Relaxed crystal structures

Cr3GeN (P-421m), relaxed in r2SCAN:
{"group": "P-42_1m", "cell": {"a": 5.583, "c": 4.032}, "sites": [["Cr", "2a", 0, 0, 0], ["Cr", "4e", 0.2135, 0.7135, 0.4344], ["Ge", "2c", 0, 0.5, 0.9504], ["N", "2b", 0, 0, 0.5]]}
